Relaxed structures: C2/c SrAl4O7(100) on Pm-3m CsCl(100)

2 cells of SrAl4O7(100) on 6 of CsCl(100), with [001] along [011]; the film is strained by +4.6% and −3.7% in the plane and −0.1% along its normal. The learned potential PET-MAD placed the film on the substrate, for up to three pairs of terminations. DFT then relaxed up to 6 Å on each side of the interface, with the rest of the substrate held and the rest of the film rigid, and the same atoms of each slab alone.

The interface (48 Al, 30 Cl, 30 Cs, 84 O and 12 Sr atoms), relaxed in r2SCAN+rVV10:
204
Lattice="4.0925 4.0925 0 -12.2774 12.2774 0 0 0 53.76" pbc="T T F"
Cs 0.005 8.167 7.26
Cs -4.088 12.259 7.26
Cs -8.18 16.352 7.26
Cl -2.034 2.037 8.935
Cl -6.127 6.13 8.935
Cl -2.047 6.129 8.931
Cl -10.219 10.222 8.935
Cl -6.139 10.222 8.931
Cl -10.232 14.314 8.931
Cs 0.004 4.089 10.859
Cs -4.088 8.181 10.859
Cs -8.18 12.274 10.859
Cs -4.089 4.089 11.144
Cs -8.181 8.181 11.144
Cs -12.274 12.274 11.144
Cl -2.046 2.046 13.068
Cl 2.046 2.046 13.068
Cl -6.139 6.139 13.068
Cl -2.046 6.139 13.068
Cl -10.231 10.231 13.068
Cl -6.139 10.231 13.068
Cs 0 0 15.114
Cs -4.093 4.093 15.114
Cs 0 4.093 15.114
Cs -8.185 8.185 15.114
Cs -4.092 8.185 15.114
Cs -8.185 12.277 15.114
Cl -2.046 2.046 17.16
Cl 2.046 2.046 17.16
Cl -6.139 6.139 17.16
Cl -2.046 6.139 17.16
Cl -10.231 10.231 17.16
Cl -6.139 10.231 17.16
Cs 0 0 19.207
Cs -4.093 4.093 19.207
Cs 0 4.093 19.207
Cs -8.185 8.185 19.207
Cs -4.092 8.185 19.207
Cs -8.185 12.277 19.207
Cl -2.046 2.046 21.253
Cl 2.046 2.046 21.253
Cl -6.139 6.139 21.253
Cl -2.046 6.139 21.253
Cl -10.231 10.231 21.253
Cl -6.139 10.231 21.253
Cs 0.044 4.013 23.211
Cs -4.083 8.18 23.228
Cs 0.06 8.118 23.255
Cs -8.316 12.373 23.339
Cs 4.077 4.08 23.39
Cs -4.171 12.296 23.479
Cl -2.057 6.119 24.753
Cl 2.134 6.015 25.126
Cl -6.198 14.34 25.189
Cl -6.094 6.615 25.691
Cl 1.573 2.163 25.858
Cs -0.327 4.753 27.064
Cs -2.923 7.678 27.362
Cl -5.527 10.755 27.448
Cs -8.488 12.614 27.536
Sr -0.625 1.24 27.986
O -2.398 2.673 28.188
Sr -7.007 7.499 28.463
O -8.008 9.643 28.528
O -10.807 12.967 29.506
O -6.777 14.199 29.543
O 3.096 3.32 29.584
O -4.689 6.801 29.619
Al 0.85 7.247 29.557
O -0.698 7.971 29.579
Al -6.735 10.501 29.626
O 0.263 3.023 29.731
Al -9.284 9.519 29.728
O -3.068 9.408 29.766
Al 1.804 2.277 30.135
Al -7.501 15.625 30.138
O -5.949 9.079 30.164
Al -1.357 9.425 30.214
Al -4.398 8.395 30.332
O -5.512 11.891 30.371
O -2.191 4.279 30.57
Al -0.433 4.303 30.566
O 0.617 5.728 30.574
O -8.244 10.732 30.651
O 2.024 2.156 31.951
O -5.433 5.503 32.043
O -11.67 11.761 31.962
O -4.013 8.2 32.056
Al -5.199 11.717 32.174
Al -2.348 4.505 32.321
Al 0.996 5.578 32.294
Al -8.27 10.758 32.385
O -0.487 4.478 32.479
O -3.714 11.005 32.739
Al 3.145 3.297 32.83
Al -2.985 9.461 32.835
O 2.397 4.859 32.913
Al -4.362 6.693 32.906
O -9.105 9.271 32.86
O -6.589 10.913 32.931
Al -10.532 12.874 32.855
O -3.071 3.08 32.997
O -2.804 5.945 33.067
O -8.999 12.163 33.057
Sr -0.749 2.627 34.4
O -5.157 7.021 34.398
Sr -1.026 6.979 34.401
O -2.761 8.72 34.398
Sr -6.887 8.766 34.4
Sr -7.165 13.117 34.401
O -11.296 13.16 34.398
O -8.899 14.859 34.398
Al 2.619 2.869 35.93
O 1.056 3.564 35.938
O -4.176 4.698 35.939
O -1.279 4.904 35.924
Al -4.873 6.259 35.93
O 1.26 6.459 35.925
Al -3.52 9.007 35.93
O -5.082 9.702 35.938
O -10.315 10.837 35.939
O -7.418 11.043 35.924
Al -11.012 12.398 35.93
O -4.879 12.598 35.925
Al -2.699 4.035 36.512
Al 0.392 5.04 36.511
Al -8.837 10.173 36.512
Al -5.747 11.179 36.511
O 3.763 4.017 36.76
O -3.721 7.409 36.757
O -2.376 10.156 36.76
O -9.86 13.547 36.757
O -2.456 3.935 38.285
O 0.292 5.278 38.283
O -8.595 10.074 38.285
O -5.846 11.417 38.283
Al 3.663 4.257 38.532
Al -3.479 7.308 38.529
Al -2.476 10.396 38.532
Al -9.617 13.446 38.529
O -1.093 1.641 39.106
O 2.792 2.838 39.119
Al -1.304 5.085 39.112
O -4.897 6.436 39.116
Al 1.437 6.427 39.111
O -1.999 6.647 39.101
O -7.232 7.78 39.106
O -3.346 8.977 39.119
Al -7.443 11.224 39.112
O -11.036 12.575 39.116
Al -4.701 12.566 39.111
O -8.138 12.786 39.101
Sr 0.711 2.577 40.645
O -1.023 4.319 40.642
O 0.673 6.712 40.642
Sr -1.057 8.457 40.643
Sr -5.427 8.716 40.645
O -7.162 10.457 40.642
O -5.466 12.851 40.642
Sr -7.196 14.596 40.643
O -3.305 5.433 41.804
O -9.444 11.571 41.804
Al -1.8 4.702 42.132
Al -7.939 10.841 42.132
O 0.414 0.468 42.219
Al 0.909 6.026 42.226
O -5.724 6.607 42.219
O -3.213 8.274 42.19
Al -5.23 12.165 42.226
O -9.352 14.413 42.19
O 1.618 4.468 42.423
O -4.52 10.607 42.423
Al -4.003 6.763 42.6
Al -10.142 12.902 42.6
Al 3.105 3.741 42.916
Al -3.034 9.879 42.916
O -2.148 3.194 43.014
O -0.719 5.865 43.024
O -8.287 9.333 43.014
O -6.858 12.004 43.024
O -3.954 6.684 44.333
O -10.093 12.823 44.333
Al -1.776 2.953 44.74
Al -7.915 9.092 44.74
O 3.399 3.475 44.798
O -2.74 9.614 44.798
O -0.284 2.083 44.907
Al -0.688 6.016 44.85
O -6.423 8.222 44.907
Al -6.827 12.154 44.85
Al 0.659 0.696 45.251
O 1.02 6.027 45.282
Al -5.48 6.835 45.251
O -5.119 12.165 45.282
O -1.291 4.476 45.432
Al -3.001 7.815 45.394
O -7.429 10.615 45.432
Al -9.139 13.954 45.394
O -1.401 7.372 45.577
O -7.54 13.511 45.577
Sr 0.928 3.813 46.183
Sr -5.211 9.951 46.183
O -4.396 7.682 46.494
O -10.534 13.821 46.494

The strained slab of C2/c SrAl4O7(100) alone (48 Al, 84 O and 12 Sr atoms), relaxed in r2SCAN+rVV10:
144
Lattice="4.0925 4.0925 0 -12.2774 12.2774 0 0 0 32" pbc="T T F"
O -1.784 3.65 7.026
O -7.923 9.789 7.026
Sr -0.971 1.383 7.334
Sr -7.11 7.522 7.334
O -0.686 8.058 7.938
O -6.825 14.197 7.938
Al -3.18 3.52 8.127
O -4.896 6.86 8.087
Al -9.319 9.658 8.127
O -11.034 12.999 8.087
O 3.03 3.259 8.225
O -3.109 9.397 8.225
Al -0.705 4.492 8.273
Al -6.844 10.631 8.273
O 0.241 3.109 8.604
O -5.898 9.248 8.604
O 0.647 5.808 8.726
Al -1.404 9.413 8.666
O -5.491 11.947 8.726
Al -7.542 15.551 8.666
Al 1.733 2.245 8.779
Al -4.405 8.384 8.779
O -2.228 4.649 9.19
O -8.367 10.787 9.19
O -5.462 5.467 10.493
O -4.037 8.148 10.505
O -11.601 11.606 10.493
O -10.176 14.286 10.505
Al 0.95 5.548 10.607
Al -5.188 11.687 10.607
Al -2.178 4.575 10.924
Al -8.317 10.714 10.924
O 2.436 4.823 11.101
O -3.703 10.962 11.101
O -2.969 3.063 11.329
Al 3.142 3.263 11.296
O -0.453 4.726 11.293
O -9.107 9.202 11.329
Al -2.996 9.401 11.296
O -6.591 10.864 11.293
Al -4.384 6.637 11.387
Al -10.523 12.776 11.387
O -2.873 5.914 11.704
O -9.012 12.053 11.704
Sr -0.756 2.618 12.878
O -5.164 7.012 12.877
Sr -1.033 6.97 12.88
O -2.768 8.711 12.877
Sr -6.894 8.757 12.878
Sr -7.171 13.108 12.88
O -11.303 13.151 12.877
O -8.906 14.85 12.877
Al 2.612 2.859 14.408
O 1.049 3.554 14.416
O -4.183 4.689 14.417
O -1.286 4.895 14.402
Al -4.88 6.25 14.408
O 1.253 6.45 14.403
Al -3.527 8.998 14.408
O -5.089 9.693 14.416
O -10.322 10.828 14.417
O -7.425 11.033 14.402
Al -11.019 12.389 14.408
O -4.886 12.588 14.403
Al -2.706 4.025 14.991
Al 0.385 5.031 14.989
Al -8.844 10.164 14.991
Al -5.754 11.17 14.989
O 3.756 4.008 15.239
O -3.728 7.399 15.236
O -2.382 10.147 15.239
O -9.866 13.538 15.236
O -2.463 3.926 16.764
O 0.286 5.269 16.762
O -8.601 10.065 16.764
O -5.853 11.408 16.762
Al 3.656 4.248 17.011
Al -3.486 7.298 17.008
Al -2.483 10.386 17.011
Al -9.624 13.437 17.008
O -1.1 1.632 17.585
O 2.785 2.829 17.598
Al -1.311 5.076 17.591
O -4.904 6.427 17.594
Al 1.43 6.418 17.59
O -2.006 6.638 17.58
O -7.239 7.771 17.585
O -3.353 8.968 17.598
Al -7.45 11.215 17.591
O -11.043 12.565 17.594
Al -4.708 12.557 17.59
O -8.145 12.777 17.58
Sr 0.705 2.568 19.123
O -1.03 4.309 19.121
O 0.666 6.703 19.12
Sr -1.064 8.448 19.122
Sr -5.434 8.707 19.123
O -7.169 10.448 19.121
O -5.473 12.842 19.12
Sr -7.203 14.587 19.122
O -3.312 5.423 20.283
O -9.451 11.562 20.283
Al -1.807 4.693 20.611
Al -7.945 10.832 20.611
O 0.407 0.459 20.698
Al 0.902 6.016 20.705
O -5.731 6.597 20.698
O -3.22 8.265 20.668
Al -5.237 12.155 20.705
O -9.359 14.404 20.668
O 1.611 4.459 20.902
O -4.527 10.598 20.902
Al -4.01 6.754 21.078
Al -10.148 12.893 21.078
Al 3.098 3.732 21.394
Al -3.041 9.87 21.394
O -2.155 3.185 21.493
O -0.726 5.856 21.503
O -8.294 9.323 21.493
O -6.865 11.995 21.503
O -3.961 6.675 22.812
O -10.1 12.813 22.812
Al -1.783 2.944 23.219
Al -7.922 9.082 23.219
O 3.392 3.466 23.277
Al -0.695 6.006 23.329
O -2.747 9.605 23.277
Al -6.834 12.145 23.329
O -0.291 2.074 23.385
O -6.429 8.213 23.385
Al 0.652 0.687 23.73
Al -5.487 6.826 23.73
O 1.013 6.017 23.761
O -5.126 12.156 23.761
O -1.297 4.467 23.911
Al -3.007 7.806 23.872
O -7.436 10.606 23.911
Al -9.146 13.944 23.872
O -1.408 7.363 24.056
O -7.547 13.502 24.056
Sr 0.921 3.803 24.662
Sr -5.218 9.942 24.662
O -4.402 7.673 24.973
O -10.541 13.812 24.973

The interface (48 Al, 30 Cl, 30 Cs, 84 O and 12 Sr atoms), relaxed in r2SCAN+rVV10:
204
Lattice="4.0925 4.0925 0 -12.2774 12.2774 0 0 0 51.84" pbc="T T F"
Cl 2.041 2.044 6.543
Cl -2.051 6.137 6.543
Cl -6.144 10.229 6.543
Cs 0.008 4.099 8.229
Cs -4.085 8.192 8.229
Cs -0.001 8.181 8.236
Cs -8.177 12.284 8.229
Cs -4.093 12.274 8.236
Cs -8.186 16.366 8.236
Cl 2.045 6.139 10.22
Cl -2.048 10.231 10.22
Cl -6.14 14.324 10.22
Cl 2.039 2.044 10.372
Cl -2.054 6.137 10.372
Cl -6.146 10.229 10.372
Cs 0 0 12.328
Cs -4.093 4.093 12.328
Cs 0 4.093 12.328
Cs -8.185 8.185 12.328
Cs -4.092 8.185 12.328
Cs -8.185 12.277 12.328
Cl -2.046 2.046 14.374
Cl 2.046 2.046 14.374
Cl -6.139 6.139 14.374
Cl -2.046 6.139 14.374
Cl -10.231 10.231 14.374
Cl -6.139 10.231 14.374
Cs 0 0 16.421
Cs -4.093 4.093 16.421
Cs 0 4.093 16.421
Cs -8.185 8.185 16.421
Cs -4.092 8.185 16.421
Cs -8.185 12.277 16.421
Cl -2.046 2.046 18.467
Cl 2.046 2.046 18.467
Cl -6.139 6.139 18.467
Cl -2.046 6.139 18.467
Cl -10.231 10.231 18.467
Cl -6.139 10.231 18.467
Cs 0 0 20.513
Cs -4.093 4.093 20.513
Cs 0 4.093 20.513
Cs -8.185 8.185 20.513
Cs -4.092 8.185 20.513
Cs -8.185 12.277 20.513
Cl -1.986 2.06 22.332
Cl -2.058 6.11 22.509
Cl -10.229 10.313 22.51
Cl -2.16 10.183 22.628
Cl -10.178 14.338 22.684
Cl -6.08 10.108 22.94
Cs 0.17 4.175 24.282
Cs -0.031 8.165 24.294
Cs -8.066 12.359 24.431
Cs -4.184 7.74 24.903
Cs -12.116 12.377 25.042
Cs -3.921 11.582 25.537
Cl -2.023 2.29 25.861
Cl -9.976 10.227 26.376
Cl -1.85 9.101 26.776
O -2.926 6.154 26.858
O -8.471 13.11 27.329
Sr -1.501 4.554 27.63
O 0.857 1.302 28.078
O -5.115 7.52 28.152
Al -3.687 6.651 28.306
Sr -7.854 10.902 28.347
O -0.193 6.552 28.415
O -5.475 10.307 28.416
Al -9.853 13.097 28.443
Al -7.295 14.054 28.449
O 0.799 4.064 28.515
O -7.647 8.529 28.503
Al -1.036 8.021 28.55
O -1.529 2.537 28.88
Al -5.949 8.708 28.977
Al 0.183 2.538 29.077
Al 1.162 5.66 29.081
Al -4.942 11.798 29.143
O -6.378 12.751 29.088
O -10.201 11.391 29.191
O -3.985 5.107 29.28
O -2.568 7.657 29.359
O -8.821 14.176 29.469
O -5.989 8.87 30.803
O 0.2 2.618 30.896
O 1.337 5.494 30.875
O -4.589 11.566 30.86
Al -9.856 11.049 30.981
Al -3.642 4.859 31.053
Al -2.658 7.898 31.12
O -8.309 10.276 31.232
Al -8.807 14.159 31.217
O -2.135 4.158 31.508
Al -1.511 2.542 31.59
O -0.966 8.071 31.633
Al -7.618 8.718 31.606
Al 1.194 3.917 31.697
O -3.503 6.486 31.735
Al -4.89 10.027 31.7
O -9.567 12.643 31.707
O -7.112 14.307 31.727
O -3.336 9.329 31.781
O 2.776 3.288 31.878
O -1.249 1.879 33.195
O 0.448 4.273 33.194
Sr -1.283 6.018 33.196
Sr -5.652 6.277 33.197
O -7.387 8.018 33.195
O -5.691 10.412 33.194
Sr -7.421 12.157 33.196
Sr -11.791 12.415 33.197
O 1.428 1.95 34.735
Al -2.008 2.166 34.726
Al 0.732 3.511 34.726
O -3.366 5.757 34.721
O 0.522 6.954 34.734
O -4.71 8.088 34.735
Al -8.147 8.305 34.726
O -1.813 8.294 34.72
Al -5.407 9.649 34.726
O -9.505 11.895 34.721
O -5.616 13.093 34.734
O -7.952 14.433 34.72
Al -4.234 4.338 35.307
Al -3.233 7.425 35.309
Al -10.373 10.477 35.307
Al -9.371 13.564 35.309
O -0.863 3.315 35.556
O 1.884 4.66 35.553
O -7.002 9.454 35.556
O -4.255 10.799 35.553
O -4.334 4.576 37.079
O -2.99 7.325 37.081
O -10.473 10.715 37.079
O -9.129 13.464 37.081
Al -0.964 3.555 37.328
Al 2.126 4.559 37.325
Al -7.103 9.694 37.328
Al -4.013 10.698 37.325
O -1.834 2.136 37.915
O 0.708 3.687 37.912
O 3.606 3.899 37.898
O -1.627 5.032 37.902
Al -3.189 5.725 37.908
O -7.973 8.275 37.915
Al -1.838 8.476 37.909
O -5.431 9.826 37.912
O -2.533 10.038 37.898
O -7.766 11.17 37.902
Al -9.328 11.864 37.908
Al -7.977 14.614 37.909
Sr 0.455 1.617 39.44
O -3.954 6.01 39.438
Sr 0.177 5.968 39.441
O -1.557 7.709 39.438
Sr -5.684 7.755 39.44
O -10.092 12.149 39.438
Sr -5.961 12.106 39.441
O -7.696 13.848 39.438
O 2.3 2.684 40.6
O -3.839 8.823 40.6
Al -2.334 8.093 40.928
Al -8.473 14.232 40.928
O -0.12 3.858 41.016
Al -3.718 5.324 41.023
O 2.392 5.526 40.986
O -6.259 9.997 41.016
Al -9.856 11.462 41.023
O -3.747 11.665 40.986
O -3.008 3.766 41.219
O -9.147 9.905 41.219
Al 1.602 4.015 41.396
Al -4.537 10.153 41.396
Al -1.522 3.039 41.712
Al -7.66 9.177 41.712
O -2.683 6.584 41.811
O -1.253 9.256 41.821
O -8.821 12.723 41.811
O -7.392 15.394 41.821
O 1.65 3.936 43.13
O -4.488 10.074 43.13
Al -2.31 6.343 43.537
Al -8.449 12.482 43.537
O -1.228 2.773 43.595
O -7.366 8.912 43.595
Al -1.222 9.406 43.647
Al -7.361 15.545 43.647
O -0.818 5.474 43.703
O -6.957 11.613 43.703
Al 0.125 4.087 44.048
Al -6.014 10.226 44.048
O -3.607 5.324 44.078
O -9.746 11.463 44.078
Al 2.604 5.066 44.19
O -1.824 7.867 44.229
Al -3.535 11.205 44.19
O -7.963 14.006 44.229
O 0.111 0.531 44.374
O -6.027 6.67 44.374
Sr 0.394 7.203 44.979
Sr -5.745 13.342 44.979
O 1.209 4.934 45.29
O -4.929 11.072 45.29
